Relaxed surfaces of Ag2HgSnTe4 (I-4)

Miller indices refer to the conventional cell with roughly a = 6.5 Å, c = 12.7 Å. A slab's termination, or an adsorbate's site, needn't be the most stable one. Unless it was free, the lattice is the bulk crystal's, which may come from another functional.

A (116) slab (12 Ag, 6 Hg, 6 Sn and 24 Te atoms), relaxed in r2SCAN+rVV10 with the first 20 atoms held:
48
Lattice="9.1339 0 0 0 15.12 0 0 0 27.9218" pbc="T T F"
Te 2.242 7.521 12.519
Te 6.892 7.524 12.518
Te 0.002 15.039 12.524
Te 4.565 15.115 12.488
Hg 0 2.705 12.995
Ag 4.567 2.705 12.995
Sn 2.283 10.265 12.995
Ag 6.85 10.265 12.995
Te 2.325 3.386 14.449
Te 9.132 10.976 14.42
Te 6.809 3.383 14.451
Te 4.569 10.901 14.455
Ag 2.283 6.127 14.927
Sn 6.85 6.127 14.927
Ag 0 13.687 14.927
Hg 4.567 13.687 14.927
Te 0.002 6.762 16.387
Te 4.565 6.838 16.352
Te 2.242 14.364 16.382
Te 6.892 14.367 16.381
Te 6.886 0.265 8.635
Te 2.889 0.474 8.68
Sn 2.599 3.271 8.673
Ag 0.34 0.461 9.494
Ag 7.276 2.665 9.793
Te 4.829 3.842 10.465
Te 0.4 3.964 10.505
Te 1.864 11.433 10.528
Te 7.086 11.517 10.511
Ag 4.47 11.635 10.459
Ag 2.369 14.124 11.074
Sn 6.833 14.18 11.109
Hg 4.535 6.305 11.566
Ag 9.111 6.368 11.576
Sn 2.334 1.952 16.837
Ag 6.844 2.008 16.923
Hg 0.087 9.648 16.922
Ag 4.239 9.973 17.002
Hg 4.7 4.536 17.674
Te 0.101 2.995 18.222
Te 6.684 10.097 18.276
Te 4.531 2.075 18.652
Te 2.158 10.031 18.673
Sn 6.597 12.808 18.713
Ag 2.351 12.757 18.752
Hg 9.04 0.596 19.341
Te 4.505 13.855 20.098
Te 8.966 13.242 20.21

A (116) slab (18 Ag, 9 Hg, 9 Sn and 36 Te atoms), relaxed in r2SCAN+rVV10 with the first 24 atoms held:
72
Lattice="9.1339 0 0 0 15.12 0 0 0 33.7169" pbc="T T F"
Te 2.325 3.386 14.449
Te 9.132 10.976 14.42
Te 6.809 3.383 14.451
Te 4.569 10.901 14.455
Ag 2.283 6.127 14.927
Sn 6.85 6.127 14.927
Ag 0 13.687 14.927
Hg 4.567 13.687 14.927
Te 0.002 6.762 16.387
Te 4.565 6.838 16.352
Te 2.242 14.364 16.382
Te 6.892 14.367 16.381
Sn 2.283 1.988 16.858
Ag 6.85 1.988 16.858
Hg 0 9.548 16.858
Ag 4.567 9.548 16.858
Te 4.569 2.624 18.319
Te 9.132 2.7 18.283
Te 2.325 10.229 18.313
Te 6.809 10.226 18.314
Ag 0 5.41 18.79
Hg 4.567 5.41 18.79
Ag 2.283 12.97 18.79
Sn 6.85 12.97 18.79
Te 6.748 0.411 8.618
Te 2.785 0.62 8.604
Sn 2.505 3.428 8.655
Ag 0.219 0.76 9.362
Ag 7.217 2.784 9.804
Te 7.312 11.641 10.376
Te 4.752 3.903 10.484
Te 0.31 4.118 10.527
Ag 4.701 11.49 10.519
Te 2.081 11.55 10.465
Ag 2.222 14.326 10.974
Sn 6.811 14.264 11.063
Hg 4.541 6.351 11.612
Ag 9.027 6.521 11.661
Te 2.236 7.592 12.529
Te 4.506 15.064 12.479
Te 9.102 15.05 12.526
Te 6.806 7.694 12.606
Ag 6.789 10.588 12.845
Sn 2.282 10.39 12.932
Ag 4.568 2.669 12.959
Hg 9.122 2.731 12.953
Te 6.916 6.163 20.23
Te 2.232 6.113 20.266
Te 4.561 13.529 20.26
Te 0.008 13.597 20.253
Ag 4.544 1.104 20.608
Hg 0.041 1.293 20.749
Sn 2.38 8.882 20.74
Ag 6.778 8.956 20.832
Te 6.742 1.816 22.117
Te 2.394 1.957 22.103
Te 0.055 9.821 22.088
Te 4.519 9.403 22.389
Sn 6.86 4.563 22.512
Ag 2.294 4.697 22.704
Ag 8.71 12.798 22.82
Hg 4.631 12.284 22.864
Hg 9.083 7.446 23.309
Te 4.691 5.654 23.969
Te 2.064 12.877 24.054
Te 9.051 4.951 24.271
Sn 2.043 0.471 24.473
Ag 6.937 0.346 24.567
Te 6.714 12.742 24.573
Hg 4.519 3.292 25.151
Te 9.081 1.583 25.797
Te 4.4 0.82 26.014

A (105) slab (10 Ag, 5 Hg, 5 Sn and 20 Te atoms), relaxed in r2SCAN+rVV10 with the first 16 atoms held:
40
Lattice="6.4586 0 0 -3.2293 17.367 0 0 0 27.7615" pbc="T T F"
Te 1.643 10.481 11.654
Ag 3.229 5.357 11.957
Te 1.645 0.236 12.258
Ag 0 12.54 12.551
Te 4.816 7.421 12.866
Hg 0 2.355 13.146
Te 1.584 14.654 13.426
Sn 3.229 9.537 13.741
Te 1.643 4.476 14.033
Ag 0 16.72 14.335
Te -1.584 11.598 14.637
Ag 0 6.535 14.93
Te 4.816 1.417 15.245
Hg 3.229 13.717 15.524
Te 1.584 8.649 15.805
Sn 3.229 3.533 16.119
Te 2.268 2.53 8.157
Sn 0.11 4.198 8.763
Te 1.861 16.412 9.228
Ag 0.807 0.631 9.3
Te 1.918 6.231 9.657
Ag 3.523 1.087 10.295
Te -1.138 13.84 10.278
Te 4.942 3.374 11.031
Ag 3.81 11.825 10.959
Hg 0.44 7.887 11.139
Sn 3.312 15.431 11.346
Te -1.513 15.794 16.381
Ag -0.341 10.563 16.901
Te 4.993 5.431 17.104
Ag 0.047 0.498 17.324
Hg 3.773 7.944 17.43
Te 1.584 12.536 17.505
Te 1.469 2.814 18.193
Sn 0.079 14.69 18.456
Hg 3.3 1.022 18.94
Ag 3.894 12.069 18.976
Te -1.481 9.601 19.162
Te 1.946 16.584 19.473
Te -1.689 14.177 20.422

A (105) slab (16 Ag, 8 Hg, 8 Sn and 32 Te atoms), relaxed in r2SCAN+rVV10 with the first 16 atoms held:
64
Lattice="6.4586 0 0 -3.2293 17.367 0 0 0 34.8966" pbc="T T F"
Te 4.816 1.417 15.245
Hg 3.229 13.717 15.524
Te 1.584 8.649 15.805
Sn 3.229 3.533 16.119
Te -1.586 15.838 16.411
Ag 0 10.715 16.713
Te 4.875 5.594 17.015
Ag 0 0.53 17.308
Te 1.586 12.779 17.623
Hg 3.229 7.712 17.903
Te 1.584 2.644 18.183
Sn 0 14.895 18.497
Te -1.586 9.833 18.79
Ag 0 4.71 19.092
Te 1.645 16.956 19.393
Ag 3.229 11.892 19.686
Te 2.197 2.488 8.043
Sn 0.102 4.141 8.816
Ag 0.634 0.581 9.006
Te 1.708 16.391 9.215
Te 1.816 6.279 9.623
Te -1.367 13.81 10.109
Ag 3.324 1.079 10.227
Ag 3.49 11.871 10.844
Te 4.951 3.256 11.032
Hg 0.298 7.761 11.256
Sn 3.252 15.518 11.309
Ag 3.195 5.227 11.768
Te 1.478 10.419 11.755
Te 1.685 0.201 12.313
Ag -0.275 12.648 12.343
Te 4.656 7.346 12.939
Hg 0.058 2.316 13.178
Te 1.608 14.547 13.379
Sn 3.212 9.622 13.779
Te 1.672 4.49 13.994
Ag 0.095 16.629 14.348
Te -1.53 11.638 14.614
Ag 0.008 6.523 14.917
Te 1.593 6.76 20.029
Hg 3.223 1.696 20.319
Te -1.58 13.949 20.578
Sn -0.043 8.86 20.89
Te 4.823 3.881 21.128
Ag 3.308 16.04 21.381
Te 1.672 10.879 21.767
Ag 3.089 5.8 22.215
Te 1.558 0.765 22.401
Hg 0.044 13.006 22.756
Te 4.712 7.999 22.934
Sn -0.017 2.964 23.19
Te 1.745 15.144 23.458
Ag 2.827 9.899 24.087
Te 1.653 4.824 24.359
Ag 0.092 17.204 24.437
Hg 0.407 7.388 24.586
Te -1.688 11.876 24.658
Te 4.682 2.191 25.262
Sn 3.29 14.069 25.573
Hg 0.064 0.413 26.017
Ag 0.66 11.409 26.105
Te 1.714 8.928 26.351
Te -1.302 15.964 26.575
Te 1.509 13.549 27.525

A (323) slab (14 Ag, 7 Hg, 7 Sn and 28 Te atoms), relaxed in r2SCAN+rVV10 with the first 20 atoms held:
56
Lattice="12.0493 0 0 -5.0578 13.4065 0 0 0 25.7137" pbc="T T F"
Sn -2.495 12.878 10.916
Te -3.398 10.254 11.157
Hg 10.318 0.903 11.329
Te 4.351 11.641 11.529
Ag 6.025 2.334 11.742
Te 0.098 13.102 11.908
Ag 1.731 3.765 12.154
Te 0.883 1.15 12.372
Sn 9.487 5.195 12.567
Te 8.584 2.572 12.809
Hg 5.193 6.626 12.98
Te 4.283 3.959 13.18
Ag 0.899 8.057 13.393
Te 0.03 5.419 13.559
Ag -3.394 9.488 13.806
Te 7.807 6.873 14.024
Sn 4.361 10.919 14.219
Te 3.458 8.295 14.46
Hg 0.068 12.35 14.632
Te -0.842 9.682 14.832
Sn 8.052 1.405 7.215
Te 5.069 10.886 7.381
Te 2.554 11.982 7.786
Ag 6.817 12.773 8.241
Te -2.508 13.307 8.192
Te 10.499 1.748 8.649
Hg 3.42 2.512 8.682
Sn 2.88 7.391 8.7
Te 6.206 2.79 8.996
Ag -0.597 4.223 9.283
Te 2.03 4.714 9.548
Ag 6.689 5.374 9.574
Te 9.432 5.964 9.872
Ag 6.164 10.258 9.856
Te 5.283 7.557 10.286
Hg -1.39 8.458 10.406
Ag 1.789 11.551 10.41
Te 1.271 8.812 10.71
Ag 0.988 0.764 15.107
Te 6.982 11.27 15.199
Ag 8.702 2.216 15.521
Te 2.767 12.731 15.612
Sn 4.376 3.195 15.876
Te 3.481 0.571 16.248
Hg 0.156 4.239 16.218
Ag 7.586 5.902 16.642
Te 11.113 1.807 16.702
Hg 6.552 9.311 16.965
Ag 3.687 7.491 17.103
Sn -0.417 8.234 17.144
Te 6.817 3.292 17.151
Ag 2.441 10.658 17.221
Te 2.677 4.858 17.288
Te -1.807 6.037 17.668
Te 6.053 7.3 18.53
Te 1.658 8.702 18.787

A (233) slab (14 Ag, 7 Hg, 7 Sn and 28 Te atoms), relaxed in r2SCAN+rVV10 with the first 20 atoms held:
56
Lattice="12.0493 0 0 5.0578 13.4065 0 0 0 25.7132" pbc="T T F"
Te 11.162 4.113 10.879
Hg 10.251 6.78 11.082
Te 6.858 2.727 11.253
Ag 5.957 5.349 11.494
Te 2.51 1.303 11.692
Ag 1.663 3.918 11.907
Te 15.348 13.254 12.154
Sn 9.419 2.487 12.32
Te 11.094 11.796 12.53
Hg 5.125 1.056 12.733
Te 6.79 10.41 12.904
Ag 5.89 13.032 13.146
Te 14.492 8.986 13.344
Ag 13.645 11.601 13.559
Te 10.223 7.53 13.806
Sn 9.352 10.17 13.972
Te 5.969 6.072 14.182
Hg 5.058 8.739 14.384
Te 13.714 4.687 14.556
Ag 12.813 7.308 14.797
Te 8.576 3.471 6.991
Te 4.2 1.852 7.47
Te 12.069 0.56 7.799
Sn 6.736 5.141 8.135
Te 12.581 12.67 8.294
Ag 6.86 1.914 8.537
Ag 10.657 2.736 8.578
Hg 3.888 4.219 8.666
Te 8.475 11.173 8.658
Sn 2.473 0.302 9.074
Te 4.184 9.94 9.124
Hg 15.112 12.621 9.314
Te 11.916 8.434 9.474
Ag 10.982 11.063 9.841
Te 7.647 7.049 10.041
Ag 6.712 9.719 10.208
Sn 14.439 8.491 10.592
Te 3.302 5.788 10.772
Te 9.397 3.516 14.952
Hg 12.025 2.636 15.423
Te 5.061 1.772 15.511
Ag 8.396 6.297 15.518
Sn 4.26 4.466 15.631
Ag 7.759 1.521 15.77
Te 0.723 0.087 15.902
Te 13.678 12.379 16.227
Ag 8.439 13.155 16.241
Te 9.411 10.661 16.701
Hg 12.476 10.07 16.983
Te 4.979 9.563 17.083
Ag 7.628 8.62 17.212
Te 12.55 7.499 17.6
Ag 3.178 7.559 17.58
Sn 16.1 12.166 17.823
Te 7.55 6.067 18.148
Te 4.831 5.426 18.234

A (113) slab (14 Ag, 7 Hg, 7 Sn and 28 Te atoms), relaxed in r2SCAN+rVV10 with the first 21 atoms held:
56
Lattice="9.1339 0 0 4.5669 18.7434 0 0 0 24.9418" pbc="T T F"
Te 2.242 2.12 10.712
Te 6.892 2.123 10.71
Hg 4.567 8.728 11.096
Ag 9.134 8.728 11.096
Te 4.569 5.933 11.509
Te 9.132 5.994 11.452
Ag 6.85 12.58 11.875
Sn 11.417 12.58 11.875
Te 6.892 9.825 12.268
Te 11.376 9.823 12.27
Hg 4.567 16.431 12.654
Ag 9.134 16.431 12.654
Te 9.132 13.697 13.01
Te 4.569 13.636 13.067
Ag 2.283 1.539 13.433
Sn 6.85 1.539 13.433
Te 6.892 17.528 13.827
Te 11.376 17.526 13.829
Ag 4.567 5.39 14.212
Hg 9.134 5.39 14.212
Te 4.565 2.656 14.568
Sn 6.472 8.004 6.685
Te 3.077 5.151 7.517
Te 5.855 5.21 7.536
Ag 2.207 7.716 7.924
Sn 6.786 15.936 8.112
Te 8.863 8.74 8.293
Te 4.46 9.215 8.284
Hg 8.941 11.45 8.615
Ag 4.654 11.875 8.658
Te 11.328 12.942 9.07
Te 6.89 13.224 9.156
Ag 11.313 15.649 9.397
Te 4.597 16.776 9.818
Te 8.927 16.785 9.887
Hg 4.587 0.713 10.185
Ag 9.129 0.674 10.213
Ag 6.829 5.073 10.171
Sn 2.33 4.908 10.3
Te 9.081 2.48 14.752
Ag 2.295 8.871 14.957
Sn 6.808 9.131 14.979
Te 6.807 6.378 15.438
Te 2.292 6.204 15.533
Ag 4.461 12.677 15.687
Hg 9.469 12.778 15.722
Ag 8.521 0.141 16.047
Te 4.509 9.995 16.248
Te 9.16 9.989 16.181
Hg 4.599 0.661 16.356
Sn 6.796 16.351 16.412
Ag 11.643 16.429 16.499
Te 6.866 13.632 16.688
Te 11.572 13.774 17.138
Te 9.141 17.196 17.788
Te 4.757 17.284 18.016

A (116) slab (12 Ag, 6 Hg, 6 Sn and 24 Te atoms), relaxed in r2SCAN+rVV10 with the first 16 atoms held:
48
Lattice="9.1339 0 0 0 15.12 0 0 0 24.5652" pbc="T T F"
Te 4.569 2.624 11.099
Te 9.132 2.7 11.063
Te 2.325 10.229 11.093
Te 6.809 10.226 11.094
Ag 0 5.41 11.57
Hg 4.567 5.41 11.57
Ag 2.283 12.97 11.57
Sn 6.85 12.97 11.57
Te 2.242 6.088 13.026
Te 6.892 6.091 13.024
Te 0.002 13.606 13.03
Te 4.565 13.681 12.995
Hg 0 1.272 13.502
Ag 4.567 1.272 13.502
Sn 2.283 8.832 13.502
Ag 6.85 8.832 13.502
Te 6.932 3.363 6.984
Te 0.88 10.872 7.043
Te 2.31 3.246 7.106
Te 3.686 10.85 7.11
Ag 9.124 13.073 8.314
Sn 6.943 5.547 8.419
Ag 2.331 5.592 8.425
Hg 4.451 13.156 8.374
Te 6.851 14.357 9.109
Te 0.048 6.942 9.202
Te 4.638 6.946 9.152
Te 2.155 14.483 9.258
Sn 2.289 2.158 9.524
Ag 6.836 2.234 9.505
Ag 4.567 9.8 9.526
Hg 9.103 9.96 9.526
Te 0.002 9.887 14.848
Te 6.791 1.899 14.934
Te 4.511 9.716 14.894
Te 2.316 1.95 14.957
Sn 6.758 4.636 15.446
Ag 2.355 4.754 15.486
Ag 9.072 12.747 15.698
Hg 4.92 12.972 15.669
Ag 4.442 7.37 16.067
Hg 9.056 7.589 16.152
Ag 7.438 15.085 16.71
Sn 1.093 0.367 16.988
Te 9.068 5.106 17.022
Te 2.408 13.066 16.971
Te 4.619 4.991 17.145
Te 6.937 12.563 17.421

A (125) slab (12 Ag, 6 Hg, 6 Sn and 24 Te atoms), relaxed in r2SCAN+rVV10 with the first 18 atoms held:
48
Lattice="12.0493 0 0 3.3944 11.5613 0 0 0 25.6723" pbc="T T F"
Sn 9.419 7.051 10.812
Te 11.202 0.253 11.03
Hg 11.982 10.774 11.291
Te 1.66 3.999 11.517
Ag 11.15 2.935 11.77
Te 4.216 7.681 12.041
Ag 13.713 6.657 12.248
Te 6.819 11.369 12.491
Sn 4.226 10.38 12.727
Te 6.009 3.581 12.945
Hg 3.394 2.541 13.206
Te 8.516 7.327 13.433
Ag 5.957 6.264 13.685
Te 11.072 11.009 13.956
Ag 8.52 9.986 14.164
Te 10.281 3.136 14.406
Sn 7.688 2.147 14.642
Te 12.865 6.91 14.86
Te 13.307 4.855 7.088
Te 3.482 8.898 7.599
Te 2.925 0.946 8.043
Ag 13.552 7.264 8.404
Hg 11.184 4.46 8.597
Te 5.333 4.659 8.752
Ag 4.17 11.152 8.933
Sn 2.856 3.516 9.012
Te 7.837 8.413 9.041
Te 7.039 0.343 9.297
Hg 5.12 7.495 9.286
Ag 7.868 11.098 9.877
Te 9.14 4.26 10.266
Ag 6.486 2.718 10.38
Te 12.032 7.991 10.546
Hg 10.297 5.867 15.063
Te 3.211 10.487 15.36
Ag 12.216 1.589 15.503
Ag 12.542 9.481 15.815
Te 2.474 2.918 15.888
Te 4.902 6.242 16.279
Hg 5.376 8.903 16.303
Ag 4.702 1.702 16.78
Te 7.623 10.451 16.841
Ag 7.159 5.038 17.149
Sn 2.147 5.586 17.053
Te 7.244 2.316 17.352
Sn 9.781 8.873 17.56
Te 9.515 6.182 17.832
Te 11.941 10.103 18.428

A (103) slab (6 Ag, 3 Hg, 3 Sn and 12 Te atoms), relaxed in r2SCAN+rVV10 with the first 10 atoms held:
24
Lattice="6.4586 0 0 -3.2293 11.6085 0 0 0 24.6072" pbc="T T F"
Ag 3.229 6.218 10.291
Te -1.643 8.425 10.758
Sn 3.229 10.675 11.18
Te 1.645 1.267 11.635
Hg 0 3.523 12.07
Te 1.643 5.781 12.504
Ag 0 7.98 12.959
Te 1.584 10.228 13.383
Ag 3.229 0.828 13.849
Te 4.816 3.035 14.316
Te 1.71 2.172 7.106
Te 1.745 6.638 7.898
Sn 0.567 4.208 8.286
Te 1.906 11.167 8.778
Hg 0.499 8.827 9.098
Ag 3.252 1.529 9.364
Te 4.777 3.953 9.812
Sn 3.338 5.389 14.733
Te -1.785 7.788 15.116
Hg -2.879 10.862 15.067
Ag 0.674 2.824 15.821
Ag 0.168 6.373 16.122
Te 2.124 0.546 16.438
Te 2.061 4.866 17.1

A (121) slab (16 Ag, 8 Hg, 8 Sn and 32 Te atoms), relaxed in r2SCAN+rVV10 with the first 22 atoms held:
64
Lattice="12.0493 0 0 -0.1351 15.7166 0 0 0 25.6698" pbc="T T F"
Te 5.124 3.941 11.036
Te 5.056 11.799 11.036
Ag 10.318 2.639 11.426
Ag 10.251 10.498 11.426
Te 9.472 5.242 11.765
Te 9.404 13.1 11.765
Sn 2.563 3.951 12.131
Sn 2.495 11.81 12.131
Te 1.691 6.568 12.523
Te 1.624 14.426 12.523
Hg 6.856 5.264 12.835
Hg 6.789 13.122 12.835
Te 6.013 0.056 13.197
Te 5.945 7.914 13.197
Ag 11.15 6.576 13.539
Ag 11.082 14.434 13.539
Te 10.317 1.332 13.854
Te 10.249 9.19 13.854
Ag 3.462 0.03 14.244
Ag 3.394 7.888 14.244
Te 2.615 2.632 14.583
Te 2.548 10.49 14.583
Te 7.637 13.483 7.661
Te 7.825 4.751 7.78
Te 11.837 6.926 7.987
Te 11.747 14.6 8.195
Te 4.246 7.957 8.452
Te 4.332 0.458 8.6
Hg 8.262 11.094 8.615
Ag 5.676 5.771 9.044
Ag 0.397 4.611 9.076
Sn 9.424 6.401 9.218
Ag 11.937 12.265 9.403
Ag 5.447 13.935 9.369
Te 8.51 1.729 9.527
Sn 9.305 14.842 9.512
Hg 2.058 7.25 9.841
Hg 1.956 15.32 9.835
Te 8.363 8.902 10.108
Te 0.892 2.462 10.5
Ag 5.523 9 10.603
Te 0.892 10.147 10.592
Ag 6.011 1.184 10.666
Sn 7.689 9.292 14.9
Sn 7.761 1.287 15.005
Te 6.958 3.989 15.382
Te 6.871 11.907 15.44
Ag 4.126 12.419 15.687
Hg 12.004 2.694 15.765
Ag 4.306 4.403 15.778
Hg 0.046 9.971 15.886
Te 11.313 12.928 15.908
Te 11.403 5.397 16.04
Ag 8.79 13.763 16.322
Ag 8.76 5.779 16.38
Te 2.966 6.589 16.682
Sn 0.994 14.836 16.877
Te 3.735 14.797 16.886
Hg 5.38 7.458 17.29
Te 7.423 0.002 17.364
Te 7.951 8.152 17.477
Te 11.935 1.156 18.098
Te 11.757 9.065 18.402
Sn 0.565 6.391 18.492

A (121) slab (24 Ag, 12 Hg, 12 Sn and 48 Te atoms), relaxed in r2SCAN+rVV10 with the first 22 atoms held:
96
Lattice="12.0493 0 0 -0.1351 15.7166 0 0 0 31.3047" pbc="T T F"
Te 10.317 1.332 13.854
Te 10.249 9.19 13.854
Ag 3.462 0.03 14.244
Ag 3.394 7.888 14.244
Te 2.615 2.632 14.583
Te 2.548 10.49 14.583
Sn 7.756 1.342 14.948
Sn 7.688 9.2 14.948
Te 6.884 3.958 15.341
Te 6.817 11.816 15.341
Hg 0 2.654 15.652
Hg -0.068 10.512 15.652
Te 11.138 5.304 16.014
Te 11.071 13.163 16.014
Ag 4.294 3.966 16.357
Ag 4.226 11.825 16.357
Te 3.393 6.58 16.671
Te 3.326 14.439 16.671
Ag 8.587 5.279 17.061
Ag 8.52 13.137 17.061
Te 7.808 0.022 17.4
Te 7.741 7.881 17.4
Te 7.644 13.443 7.644
Te 7.775 4.818 7.895
Te 11.803 6.766 7.982
Te 11.704 14.568 8.112
Te 4.354 0.347 8.545
Te 4.257 8.013 8.479
Hg 8.303 11.091 8.657
Ag 0.278 4.452 9.125
Ag 5.63 5.841 9.196
Sn 9.415 6.408 9.342
Ag 5.435 13.817 9.348
Te 8.491 1.757 9.397
Ag -0.104 12.273 9.385
Sn 9.287 14.865 9.48
Hg 1.998 7.226 9.717
Hg 1.907 15.292 9.692
Te 8.469 8.954 10.222
Te 0.944 10.148 10.546
Ag 6.036 1.121 10.579
Te 0.851 2.356 10.598
Ag 5.625 8.851 10.661
Te 5.058 3.821 10.986
Te 5.044 11.683 11.005
Ag 10.206 2.618 11.363
Ag 10.429 10.683 11.422
Te 9.376 13.201 11.792
Te 9.528 5.259 11.891
Sn 2.526 3.927 12.149
Sn 2.482 11.803 12.14
Te 1.654 14.44 12.433
Te 1.717 6.575 12.455
Hg 6.821 5.128 12.733
Hg 6.717 13.081 12.795
Te 6.016 0.067 13.151
Te 5.943 7.823 13.246
Ag 11.151 14.436 13.546
Ag 11.239 6.616 13.577
Sn 0.823 6.597 17.771
Sn 0.774 14.353 17.798
Te 0.096 1.299 18.137
Te -0.051 9.212 18.209
Hg 5.101 7.936 18.507
Hg 5.066 15.679 18.529
Te 4.428 2.693 18.834
Te 4.057 10.553 18.794
Ag 9.538 1.349 19.116
Ag 9.34 9.172 19.301
Te 8.815 3.996 19.46
Te 8.4 11.795 19.477
Ag 1.882 2.541 19.858
Te 1.107 5.223 20.204
Ag 1.623 10.315 20.181
Te 0.513 12.935 20.154
Sn 6.242 4.045 20.481
Sn 5.835 11.737 20.597
Te 5.454 6.668 21.041
Te 4.982 14.404 21.056
Ag 2.715 7.135 21.301
Ag 2.272 14.641 21.31
Hg 10.72 4.776 21.533
Hg 9.808 13.113 21.541
Te 9.595 0.131 21.617
Te 9.881 7.713 21.614
Ag 7.363 8.616 21.821
Ag 6.947 0.478 22.008
Te 1.314 1.236 22.266
Sn 11.715 9.61 22.445
Te 2.398 9.426 22.679
Hg 3.706 2.225 22.817
Te 5.797 10.456 22.978
Te 6.276 2.916 23.077
Te 10.693 11.74 23.748
Te 10.01 3.791 23.934
Sn 10.909 1.122 24.013

A (231) slab (12 Ag, 6 Hg, 6 Sn and 24 Te atoms), relaxed in r2SCAN+rVV10 with the first 18 atoms held:
48
Lattice="7.8586 0 0 -2.4469 19.1359 0 0 0 24.8147" pbc="T T F"
Te 0.148 15.752 10.519
Ag 6.583 5.244 10.748
Te 3.962 4.329 10.93
Hg 0.104 13.007 11.191
Te 5.304 12.076 11.419
Sn 3.929 1.635 11.635
Te 1.306 0.737 11.899
Ag 5.308 9.398 12.078
Te 2.699 8.533 12.293
Ag -1.172 17.162 12.522
Te 4.065 16.247 12.704
Hg 2.654 5.789 12.965
Te -0.004 4.857 13.193
Sn 4.033 13.552 13.409
Te 1.409 12.655 13.673
Ag 0 2.18 13.852
Te 5.249 1.315 14.067
Ag 1.379 9.943 14.296
Te -1.611 18.763 7.452
Te 2.525 7.421 7.765
Te 3.779 15.146 7.995
Te -0.4 4.136 8.278
Ag 0.765 19.039 8.519
Hg 4.948 7.861 8.716
Sn -1.901 16.476 8.826
Te 1.233 11.665 8.914
Ag 1.964 5.013 9.211
Ag 3.573 12.938 9.532
Hg 0.378 2.045 9.686
Te 5.48 0.317 9.763
Sn 1.573 9.1 9.817
Ag 2.888 16.675 10.187
Te -0.924 7.975 10.436
Te 6.615 9 14.515
Hg 2.805 17.683 14.891
Ag -0.421 14.224 14.968
Te 0.119 16.895 14.955
Sn 6.591 6.272 15.213
Ag 3.329 2.785 15.359
Te 3.926 5.516 15.487
Hg 4.575 10.239 15.883
Te 5.141 13.146 15.867
Sn -1.582 18.837 16.151
Te 0.907 2.496 16.531
Ag 2.067 7.27 16.589
Te 2.184 9.901 16.975
Te 4.261 17.358 17.199
Te 0.169 5.492 17.408

A (211) slab (8 Ag, 4 Hg, 4 Sn and 16 Te atoms), relaxed in r2SCAN+rVV10 with the first 12 atoms held:
32
Lattice="7.8586 0 0 -0.1036 12.0488 0 0 0 25.3018" pbc="T T F"
Te 1.245 6.864 10.743
Sn 6.48 7.744 11.058
Te 0.004 2.552 11.397
Hg 5.205 3.439 11.763
Te 6.447 10.337 12.075
Ag 3.826 11.183 12.467
Te 5.16 6.053 12.835
Ag 2.55 6.879 13.171
Te 3.899 1.693 13.56
Sn 1.275 2.574 13.876
Te 2.554 9.431 14.215
Hg 7.755 10.318 14.58
Te 7.508 3.276 7.228
Te 6.597 0.737 7.891
Sn 3.698 1.145 7.939
Ag 5.793 4.939 8.516
Te 5.381 7.685 8.539
Te 3.583 3.562 9.446
Ag 0.811 4.428 9.443
Hg 3.001 8.756 9.562
Te 2.525 11.407 10.024
Ag 7.666 12.045 10.287
Te 1.074 5.201 14.854
Ag 6.148 5.998 15.456
Te 7.671 0.965 15.617
Ag 4.92 2.069 16.095
Hg 3.233 4.808 16.363
Te 6.615 8.561 16.461
Sn 4.018 9.512 16.647
Ag 2.195 0.725 16.753
Te 5.476 4.316 17.583
Te 4.307 11.948 17.889

A (321) slab (12 Ag, 6 Hg, 6 Sn and 24 Te atoms), relaxed in r2SCAN+rVV10 with the first 18 atoms held:
48
Lattice="7.8586 0 0 2.4469 19.1359 0 0 0 24.8309" pbc="T T F"
Ag 1.275 4.154 10.535
Te 7.759 14.596 10.748
Hg 5.101 15.527 10.978
Te 1.245 6.846 11.239
Sn 6.48 7.763 11.422
Te 5.056 18.27 11.654
Ag 0 0 11.865
Te 6.447 10.478 12.046
Ag 3.826 11.373 12.309
Te 7.862 2.678 12.522
Hg 5.205 3.609 12.752
Te 3.795 14.064 13.013
Sn 9.03 14.982 13.196
Te 5.16 6.353 13.428
Ag 2.55 7.218 13.639
Te 8.998 17.696 13.82
Ag 6.376 18.591 14.083
Te 2.554 9.897 14.296
Te 6.217 11.317 7.423
Te 5.045 18.85 7.436
Hg 1.07 1.886 7.818
Te 8.244 4.425 7.86
Te 3.994 15.344 8.36
Sn 4.258 12.614 8.604
Te 5.311 7.313 8.974
Ag 5.892 4.512 9.087
Te 9.195 18.985 9.286
Ag 9.529 16.296 9.484
Sn 4.083 0.416 9.671
Ag 7.297 11.995 9.829
Hg 3.023 8.547 9.855
Te 2.259 11.206 9.959
Te 3.888 3.166 10.254
Hg 7.752 10.973 14.54
Te 3.699 2.153 14.595
Sn 1.149 3.261 15.007
Ag 7.105 6.996 15.212
Te 7.575 13.714 15.199
Ag 4.715 14.834 15.488
Hg 3.184 18.201 15.626
Te 1.563 5.826 15.884
Ag 5.68 2.023 16.28
Sn 4.27 10.59 16.326
Ag 2.107 13.618 16.33
Te 5.53 17.219 16.437
Te 6.661 9.332 16.624
Te 0.271 1.594 17.048
Te 4.313 12.96 17.611
